Relaxed structures from a DFT study of these cases:
- the reaction thiophene → C4H4S* (with its ring open) on bare Ru(0001)
- the reaction thiophene → C4H3S* + H* (by C-H scission) on bare Ru(0001)
- thiophene adsorbed on bare Ru(0001)

They can include metastable forms and reference structures, such as a clean host or a free molecule. Learned potentials proposed many of the starting structures, and made any amorphous part.

A slab (C4H4Ru64S), relaxed in r2SCAN+rVV10 with the first 32 atoms held:
73
Lattice="10.788 0 0 -5.394 9.3427 0 0 0 25" pbc="T T F"
Ru 0 1.557 6
Ru 2.697 1.557 6
Ru 5.394 1.557 6
Ru 8.091 1.557 6
Ru -1.348 3.893 6
Ru 1.348 3.893 6
Ru 4.045 3.893 6
Ru 6.743 3.893 6
Ru -2.697 6.228 6
Ru 0 6.228 6
Ru 2.697 6.228 6
Ru 5.394 6.228 6
Ru -4.045 8.564 6
Ru -1.348 8.564 6
Ru 1.348 8.564 6
Ru 4.045 8.564 6
Ru 1.348 0.779 8.126
Ru 4.045 0.779 8.126
Ru 6.743 0.779 8.126
Ru 9.44 0.779 8.126
Ru 0 3.114 8.126
Ru 2.697 3.114 8.126
Ru 5.394 3.114 8.126
Ru 8.091 3.114 8.126
Ru -1.348 5.45 8.126
Ru 1.348 5.45 8.126
Ru 4.045 5.45 8.126
Ru 6.743 5.45 8.126
Ru -2.697 7.786 8.126
Ru 0 7.786 8.126
Ru 2.697 7.786 8.126
Ru 5.394 7.786 8.126
Ru 0.003 1.552 10.234
Ru 2.7 1.555 10.238
Ru -1.365 3.902 10.239
Ru 1.355 3.894 10.234
Ru 1.349 8.564 10.248
Ru 5.387 1.554 10.258
Ru 8.099 1.557 10.258
Ru 4.045 3.896 10.251
Ru 6.742 3.888 10.259
Ru -2.693 6.232 10.26
Ru 0.004 6.222 10.257
Ru 2.693 6.224 10.251
Ru 5.387 6.232 10.26
Ru -4.049 8.563 10.251
Ru -1.349 8.573 10.258
Ru 4.048 8.57 10.251
Ru 4.063 0.769 12.306
Ru 6.748 0.78 12.299
Ru 9.409 0.77 12.296
Ru -0.016 3.124 12.318
Ru 5.428 3.13 12.29
Ru 8.074 3.109 12.296
Ru -1.353 5.467 12.295
Ru 1.341 5.481 12.296
Ru 4.062 5.476 12.297
Ru 6.741 5.451 12.301
Ru -2.694 7.748 12.29
Ru 0.002 7.781 12.299
Ru 2.696 7.787 12.3
Ru 5.381 7.758 12.297
Ru 1.351 0.725 12.435
Ru 2.745 3.139 12.435
C 2.297 0.941 14.446
C 3.031 2.216 14.448
C 0.875 1.111 14.479
C 2.171 3.36 14.479
S 0.443 2.858 14.6
H 2.756 0.054 14.869
H 4.029 2.263 14.87
H 0.205 0.435 14.996
H 2.42 4.281 14.993

A slab (C4H4Ru64S), relaxed in r2SCAN+rVV10 with the first 32 atoms held:
73
Lattice="10.788 0 0 -5.394 9.3427 0 0 0 25" pbc="T T F"
Ru 0 1.557 6
Ru 2.697 1.557 6
Ru 5.394 1.557 6
Ru 8.091 1.557 6
Ru -1.348 3.893 6
Ru 1.348 3.893 6
Ru 4.045 3.893 6
Ru 6.743 3.893 6
Ru -2.697 6.228 6
Ru 0 6.228 6
Ru 2.697 6.228 6
Ru 5.394 6.228 6
Ru -4.045 8.564 6
Ru -1.348 8.564 6
Ru 1.348 8.564 6
Ru 4.045 8.564 6
Ru 1.348 0.779 8.126
Ru 4.045 0.779 8.126
Ru 6.743 0.779 8.126
Ru 9.44 0.779 8.126
Ru 0 3.114 8.126
Ru 2.697 3.114 8.126
Ru 5.394 3.114 8.126
Ru 8.091 3.114 8.126
Ru -1.348 5.45 8.126
Ru 1.348 5.45 8.126
Ru 4.045 5.45 8.126
Ru 6.743 5.45 8.126
Ru -2.697 7.786 8.126
Ru 0 7.786 8.126
Ru 2.697 7.786 8.126
Ru 5.394 7.786 8.126
Ru -0.008 1.554 10.223
Ru 2.709 1.569 10.245
Ru 8.096 1.551 10.25
Ru -1.366 3.893 10.237
Ru 1.364 3.901 10.245
Ru -0.002 6.228 10.246
Ru -4.056 8.552 10.238
Ru -1.352 8.566 10.247
Ru 1.351 8.567 10.249
Ru 4.04 8.575 10.248
Ru 5.391 1.558 10.261
Ru 4.04 3.891 10.251
Ru 6.732 3.893 10.267
Ru -2.694 6.233 10.26
Ru 2.694 6.229 10.262
Ru 5.386 6.224 10.267
Ru 1.377 0.723 12.279
Ru 4.095 0.762 12.298
Ru 6.73 0.77 12.305
Ru 5.382 3.107 12.306
Ru 8.036 3.119 12.292
Ru -0.037 3.173 12.278
Ru 4.03 5.448 12.306
Ru -1.369 5.47 12.293
Ru 1.355 5.506 12.298
Ru 6.748 5.458 12.301
Ru 5.367 7.741 12.292
Ru -2.691 7.764 12.293
Ru -0.008 7.785 12.305
Ru 2.681 7.786 12.305
Ru 9.465 0.798 12.443
Ru 2.681 3.11 12.416
C 1.151 0.713 14.364
C -0.155 2.979 14.364
C -0.303 0.567 14.513
C -1.01 1.794 14.512
S 1.587 2.474 14.467
H 1.812 0.083 14.95
H 8.804 1.89 14.978
H -0.367 3.867 14.952
H 4.685 9.02 14.98

A slab (C4H4Ru64S), relaxed in r2SCAN+rVV10 with the first 32 atoms held:
73
Lattice="10.788 0 0 -5.394 9.3427 0 0 0 25" pbc="T T F"
Ru 0 1.557 6
Ru 2.697 1.557 6
Ru 5.394 1.557 6
Ru 8.091 1.557 6
Ru -1.348 3.893 6
Ru 1.348 3.893 6
Ru 4.045 3.893 6
Ru 6.743 3.893 6
Ru -2.697 6.228 6
Ru 0 6.228 6
Ru 2.697 6.228 6
Ru 5.394 6.228 6
Ru -4.045 8.564 6
Ru -1.348 8.564 6
Ru 1.348 8.564 6
Ru 4.045 8.564 6
Ru 1.348 0.779 8.126
Ru 4.045 0.779 8.126
Ru 6.743 0.779 8.126
Ru 9.44 0.779 8.126
Ru 0 3.114 8.126
Ru 2.697 3.114 8.126
Ru 5.394 3.114 8.126
Ru 8.091 3.114 8.126
Ru -1.348 5.45 8.126
Ru 1.348 5.45 8.126
Ru 4.045 5.45 8.126
Ru 6.743 5.45 8.126
Ru -2.697 7.786 8.126
Ru 0 7.786 8.126
Ru 2.697 7.786 8.126
Ru 5.394 7.786 8.126
Ru -0.013 1.559 10.249
Ru 2.698 1.557 10.239
Ru 5.392 1.56 10.247
Ru 1.336 3.895 10.237
Ru 4.042 3.899 10.246
Ru 2.701 6.235 10.235
Ru -1.351 8.564 10.249
Ru 1.351 8.563 10.245
Ru 4.042 8.568 10.237
Ru 8.097 1.557 10.252
Ru -1.353 3.89 10.259
Ru 6.727 3.896 10.258
Ru -2.699 6.234 10.257
Ru 0.004 6.229 10.252
Ru 5.398 6.223 10.261
Ru -4.052 8.56 10.252
Ru 4.083 0.756 12.288
Ru 6.741 0.775 12.299
Ru 2.719 3.099 12.336
Ru 5.394 3.114 12.293
Ru 8.039 3.137 12.293
Ru -1.385 5.478 12.296
Ru 1.354 5.458 12.344
Ru 4.06 5.475 12.291
Ru 6.732 5.459 12.302
Ru -2.693 7.776 12.293
Ru -0.006 7.803 12.296
Ru 2.697 7.808 12.297
Ru 5.387 7.757 12.292
Ru 1.381 0.748 12.352
Ru 9.399 0.774 12.374
Ru -0.088 3.161 12.487
C -0.495 1.72 13.962
S 0.874 4.301 14.296
C 0.746 1.078 14.415
C 2.266 3.159 14.408
C 1.994 1.746 14.541
H 9.562 1.992 14.734
H 0.668 0.132 14.953
H 2.805 1.164 14.976
H 3.091 3.546 15.002

A slab (C4H4Ru64S), relaxed in r2SCAN+rVV10 with the first 32 atoms held:
73
Lattice="10.788 0 0 -5.394 9.3427 0 0 0 25" pbc="T T F"
Ru 0 1.557 6
Ru 2.697 1.557 6
Ru 5.394 1.557 6
Ru 8.091 1.557 6
Ru -1.348 3.893 6
Ru 1.348 3.893 6
Ru 4.045 3.893 6
Ru 6.743 3.893 6
Ru -2.697 6.228 6
Ru 0 6.228 6
Ru 2.697 6.228 6
Ru 5.394 6.228 6
Ru -4.045 8.564 6
Ru -1.348 8.564 6
Ru 1.348 8.564 6
Ru 4.045 8.564 6
Ru 1.348 0.779 8.126
Ru 4.045 0.779 8.126
Ru 6.743 0.779 8.126
Ru 9.44 0.779 8.126
Ru 0 3.114 8.126
Ru 2.697 3.114 8.126
Ru 5.394 3.114 8.126
Ru 8.091 3.114 8.126
Ru -1.348 5.45 8.126
Ru 1.348 5.45 8.126
Ru 4.045 5.45 8.126
Ru 6.743 5.45 8.126
Ru -2.697 7.786 8.126
Ru 0 7.786 8.126
Ru 2.697 7.786 8.126
Ru 5.394 7.786 8.126
Ru 0.014 1.554 10.22
Ru -1.363 3.9 10.238
Ru 1.365 3.9 10.227
Ru -1.354 8.565 10.25
Ru 4.047 8.556 10.245
Ru 2.683 1.553 10.263
Ru 5.392 1.556 10.262
Ru 8.085 1.558 10.251
Ru 4.047 3.89 10.26
Ru 6.741 3.891 10.257
Ru -2.702 6.224 10.253
Ru -0.009 6.23 10.252
Ru 2.684 6.234 10.258
Ru 5.394 6.229 10.257
Ru -4.051 8.575 10.252
Ru 1.343 8.57 10.255
Ru 4.021 0.777 12.302
Ru 6.711 0.77 12.304
Ru 2.72 3.129 12.297
Ru 5.368 3.117 12.299
Ru 0.011 3.168 12.283
Ru -1.359 5.49 12.295
Ru 1.348 5.464 12.288
Ru 4.033 5.452 12.298
Ru 6.724 5.466 12.298
Ru 5.391 7.735 12.294
Ru -2.705 7.785 12.301
Ru -0.013 7.782 12.301
Ru 2.683 7.753 12.293
Ru 9.402 0.722 12.361
Ru 1.367 0.772 12.374
Ru 8.058 3.121 12.428
C 8.826 0.945 14.366
S -0.149 1.266 14.369
C -0.354 3.055 14.36
C 8.138 2.234 14.502
C -1.784 3.366 14.474
H -2.083 4.303 14.931
H 8.527 0.09 14.964
H 7.182 2.279 15.012
H 0.356 3.564 15.008

A slab (C4H4Ru64S), relaxed in r2SCAN+rVV10 with the first 32 atoms held:
73
Lattice="10.788 0 0 -5.394 9.3427 0 0 0 25" pbc="T T F"
Ru 0 1.557 6
Ru 2.697 1.557 6
Ru 5.394 1.557 6
Ru 8.091 1.557 6
Ru -1.348 3.893 6
Ru 1.348 3.893 6
Ru 4.045 3.893 6
Ru 6.743 3.893 6
Ru -2.697 6.228 6
Ru 0 6.228 6
Ru 2.697 6.228 6
Ru 5.394 6.228 6
Ru -4.045 8.564 6
Ru -1.348 8.564 6
Ru 1.348 8.564 6
Ru 4.045 8.564 6
Ru 1.348 0.779 8.126
Ru 4.045 0.779 8.126
Ru 6.743 0.779 8.126
Ru 9.44 0.779 8.126
Ru 0 3.114 8.126
Ru 2.697 3.114 8.126
Ru 5.394 3.114 8.126
Ru 8.091 3.114 8.126
Ru -1.348 5.45 8.126
Ru 1.348 5.45 8.126
Ru 4.045 5.45 8.126
Ru 6.743 5.45 8.126
Ru -2.697 7.786 8.126
Ru 0 7.786 8.126
Ru 2.697 7.786 8.126
Ru 5.394 7.786 8.126
Ru -0.016 1.558 10.231
Ru 2.713 1.571 10.241
Ru 8.096 1.551 10.249
Ru -1.37 3.893 10.241
Ru 1.361 3.895 10.248
Ru 4.034 3.887 10.24
Ru 0.001 6.227 10.248
Ru -4.06 8.534 10.23
Ru -1.352 8.57 10.247
Ru 1.347 8.566 10.25
Ru 5.391 1.56 10.263
Ru 6.731 3.895 10.265
Ru -2.696 6.236 10.256
Ru 2.694 6.227 10.268
Ru 5.388 6.219 10.262
Ru 4.043 8.576 10.253
Ru 1.371 0.734 12.258
Ru 4.097 0.773 12.302
Ru 6.739 0.774 12.305
Ru 5.37 3.11 12.303
Ru 8.043 3.135 12.298
Ru -0.062 3.186 12.328
Ru 4.032 5.444 12.304
Ru -1.38 5.491 12.283
Ru 1.364 5.492 12.301
Ru 6.748 5.458 12.303
Ru 5.372 7.729 12.297
Ru -2.692 7.767 12.289
Ru -0.009 7.79 12.304
Ru 2.689 7.797 12.305
Ru 9.486 0.777 12.41
Ru 2.646 3.075 12.429
C -0.599 1.24 14.42
C -0.715 2.704 14.441
C 1.74 2.674 14.399
C 0.492 3.449 14.455
S 1.206 0.921 14.554
H -1.651 3.156 14.765
H 0.515 4.478 14.805
H 2.517 2.921 15.125
H 9.621 0.682 15.165

A slab (C4H4Ru64S), relaxed in r2SCAN+rVV10 with the first 32 atoms held:
73
Lattice="10.788 0 0 -5.394 9.3427 0 0 0 25" pbc="T T F"
Ru 0 1.557 6
Ru 2.697 1.557 6
Ru 5.394 1.557 6
Ru 8.091 1.557 6
Ru -1.348 3.893 6
Ru 1.348 3.893 6
Ru 4.045 3.893 6
Ru 6.743 3.893 6
Ru -2.697 6.228 6
Ru 0 6.228 6
Ru 2.697 6.228 6
Ru 5.394 6.228 6
Ru -4.045 8.564 6
Ru -1.348 8.564 6
Ru 1.348 8.564 6
Ru 4.045 8.564 6
Ru 1.348 0.779 8.126
Ru 4.045 0.779 8.126
Ru 6.743 0.779 8.126
Ru 9.44 0.779 8.126
Ru 0 3.114 8.126
Ru 2.697 3.114 8.126
Ru 5.394 3.114 8.126
Ru 8.091 3.114 8.126
Ru -1.348 5.45 8.126
Ru 1.348 5.45 8.126
Ru 4.045 5.45 8.126
Ru 6.743 5.45 8.126
Ru -2.697 7.786 8.126
Ru 0 7.786 8.126
Ru 2.697 7.786 8.126
Ru 5.394 7.786 8.126
Ru -0.005 1.551 10.225
Ru 2.703 1.55 10.23
Ru 5.385 1.56 10.249
Ru -1.361 3.903 10.223
Ru 1.353 3.907 10.238
Ru -4.05 8.563 10.24
Ru 1.352 8.566 10.245
Ru 8.094 1.559 10.251
Ru 4.039 3.897 10.252
Ru 6.742 3.889 10.254
Ru -2.703 6.236 10.266
Ru 0.002 6.237 10.251
Ru 2.686 6.232 10.254
Ru 5.397 6.238 10.259
Ru -1.348 8.571 10.275
Ru 4.045 8.565 10.259
Ru 4.068 0.776 12.302
Ru 6.743 0.786 12.299
Ru 9.409 0.765 12.292
Ru -0.031 3.101 12.274
Ru 5.45 3.126 12.285
Ru 8.081 3.118 12.288
Ru 6.733 5.444 12.3
Ru -1.381 5.461 12.311
Ru 4.089 5.482 12.289
Ru -2.713 7.785 12.322
Ru 0.024 7.789 12.329
Ru 2.69 7.787 12.307
Ru 5.392 7.782 12.296
Ru 1.326 0.8 12.361
Ru 2.795 3.119 12.435
Ru 1.342 5.493 12.399
H -1.373 7.012 13.388
C 1.492 4.203 13.994
C 0.454 3.203 14.294
C 2.915 2.383 14.509
C 2.807 3.805 14.452
S 1.312 1.589 14.622
H 3.586 4.49 14.776
H 3.757 1.84 14.925
H -0.337 3.407 15.011
